Relaxed surfaces of TmAsO4 (I41/amd)

Miller indices refer to the conventional cell with roughly a = 7.0 Å, c = 6.2 Å. A slab's termination, or an adsorbate's site, needn't be the most stable one. Unless it was free, the lattice is the bulk crystal's, which may come from another functional.

A (100) slab (6 As, 24 O and 6 Tm atoms), relaxed in r2SCAN:
36
Lattice="6.2246 0 0 0 6.9617 0 0 0 24.8099" pbc="T T F"
O 2.7 1.74 7.664
O 3.525 5.221 7.664
O 5.045 0.49 8.825
As 3.883 1.74 8.83
O 5.045 2.991 8.825
O 1.18 3.971 8.825
As 2.342 5.221 8.83
O 1.18 6.472 8.825
Tm 0.85 1.74 8.997
Tm 5.375 5.221 8.997
O 2.865 1.74 10.214
O 3.36 5.221 10.214
O 0.355 1.74 11.138
O 5.869 5.221 11.138
O 4.372 0.459 12.405
Tm 2.377 1.74 12.405
As 5.464 1.74 12.405
O 4.372 3.021 12.405
O 1.853 3.94 12.405
As 0.761 5.221 12.405
Tm 3.848 5.221 12.405
O 1.853 6.502 12.405
O 0.355 1.74 13.672
O 5.869 5.221 13.672
O 2.865 1.74 14.596
O 3.36 5.221 14.596
Tm 0.85 1.74 15.813
Tm 5.375 5.221 15.813
O 5.045 0.49 15.985
As 3.883 1.74 15.98
O 5.045 2.991 15.985
O 1.18 3.971 15.985
As 2.342 5.221 15.98
O 1.18 6.472 15.985
O 2.7 1.74 17.146
O 3.525 5.221 17.146

A (101) slab (6 As, 24 O and 6 Tm atoms), relaxed in r2SCAN:
36
Lattice="5.824 0 0 -1.6632 5.5815 0 0 0 28.0607" pbc="T T F"
O 3.054 2.539 7.892
O -1.144 4.721 7.892
Tm 1.522 1.037 8
O 1.625 5.301 8.363
O -0.107 2.251 8.672
As 4.338 3.278 8.662
As 1.493 5.4 10.011
O 1.776 0.847 10.129
O 4.178 3.398 10.363
O 4.482 0.428 10.847
O 1.287 3.954 10.847
Tm 0.159 2.052 11.149
Tm 3.131 4.178 12.284
O 0.504 0.207 12.66
O 2.026 2.249 12.66
O 4.932 2.835 12.923
O 1.561 5.349 13.422
As 1.874 0.774 13.454
As 4.779 2.95 14.607
O 3.429 3.956 14.639
O 1.72 0.888 15.137
O 4.627 1.475 15.401
O 0.325 3.517 15.401
Tm 1.858 5.127 15.776
Tm 0.67 1.672 16.911
O 2.17 3.296 17.214
O 3.703 5.351 17.214
O 2.475 0.326 17.697
O 4.876 2.877 17.932
As 3.497 3.906 18.05
As 2.315 0.445 19.398
O 0.936 1.473 19.388
O 3.365 4.004 19.697
Tm -0.693 2.687 20.061
O 3.599 1.185 20.169
O 0.309 4.585 20.169

A (310) slab (10 As, 40 O and 10 Tm atoms), relaxed in r2SCAN:
60
Lattice="6.2246 0 0 -3.1123 11.0075 0 0 0 27.6242" pbc="T T F"
O 3.653 0.288 7.675
O 1.112 1.579 8.31
As 2.378 0.557 8.74
O -0.351 7.791 8.761
Tm 5.492 0.447 8.975
O -1.782 10.258 9.189
O 1.99 9.362 9.458
O 0.42 4.514 9.891
As 0.813 8.184 9.872
Tm -2.202 8.248 10.027
O 3.405 1.007 10.061
O 1.975 7.008 10.268
O 4.309 6.091 10.574
O -0.318 1.22 10.968
As -0.76 4.912 10.989
Tm 2.275 4.975 11.143
O -0.198 8.626 11.184
O 4.3 3.722 11.364
O 1.878 2.863 11.806
O 3.489 8.947 12.048
Tm 3.881 1.655 12.137
As 0.783 1.644 12.182
O 0.247 5.376 12.294
O 1.887 0.432 12.577
O 1.276 10.559 12.837
O 2.752 5.659 13.169
As 2.365 9.345 13.247
Tm -0.72 9.354 13.253
O -0.337 2.057 13.367
O 1.271 8.134 13.663
O -1.271 7.276 13.961
O 3.45 2.346 14.257
Tm 0.72 6.056 14.372
As 3.859 6.065 14.377
O -2.752 9.752 14.455
O -1.276 4.852 14.787
O 1.226 3.971 15.047
O -0.247 10.035 15.33
As 2.329 2.759 15.442
Tm -0.768 2.748 15.487
O 2.736 6.464 15.576
O 1.234 1.54 15.818
O 5.037 0.681 16.26
O 0.198 6.784 16.44
Tm -2.275 10.436 16.481
As 0.76 10.499 16.636
O 3.43 3.183 16.656
O 1.915 9.32 17.05
O -1.975 8.402 17.356
O -0.293 3.396 17.563
Tm 2.202 7.163 17.597
O -0.42 10.896 17.734
As -0.813 7.226 17.752
O 4.235 6.048 18.166
O 1.782 5.152 18.436
Tm 3.845 3.956 18.649
As 0.735 3.846 18.884
O 0.351 7.62 18.863
O 2 2.824 19.315
O -0.54 4.115 19.949

A (110) slab (6 As, 24 O and 6 Tm atoms), relaxed in r2SCAN:
36
Lattice="5.824 0 0 -2.4976 5.2613 0 0 0 29.4086" pbc="T T F"
O 0.679 0.146 7.594
O 3.896 2.485 7.594
As -1.873 3.946 8.427
Tm 2.288 1.315 8.672
O 2.556 3.597 9.394
O -0.478 4.295 9.394
O 3.833 0.881 10.142
O 0.743 1.75 10.142
As -0.624 1.315 11.034
Tm 1.039 3.946 10.991
O -0.791 2.729 11.923
O 2.868 5.163 11.923
O 2.122 2.729 12.565
O -0.044 5.163 12.565
As 2.288 1.315 13.468
Tm -1.873 3.946 13.478
O 0.937 0.866 14.372
O 3.638 1.764 14.372
O -0.312 3.497 15.036
O 2.39 4.395 15.036
Tm -0.624 1.315 15.931
As 1.039 3.946 15.941
O 3.37 0.098 16.844
O 1.205 2.532 16.844
O 0.458 0.099 17.485
O 4.117 2.532 17.485
Tm 2.288 1.315 18.417
As -1.873 3.946 18.375
O 2.584 3.512 19.267
O -0.506 4.38 19.267
O 3.804 0.967 20.014
O 0.771 1.664 20.014
Tm 1.039 3.946 20.737
As -0.624 1.315 20.981
O -0.57 2.776 21.814
O 2.647 5.116 21.814
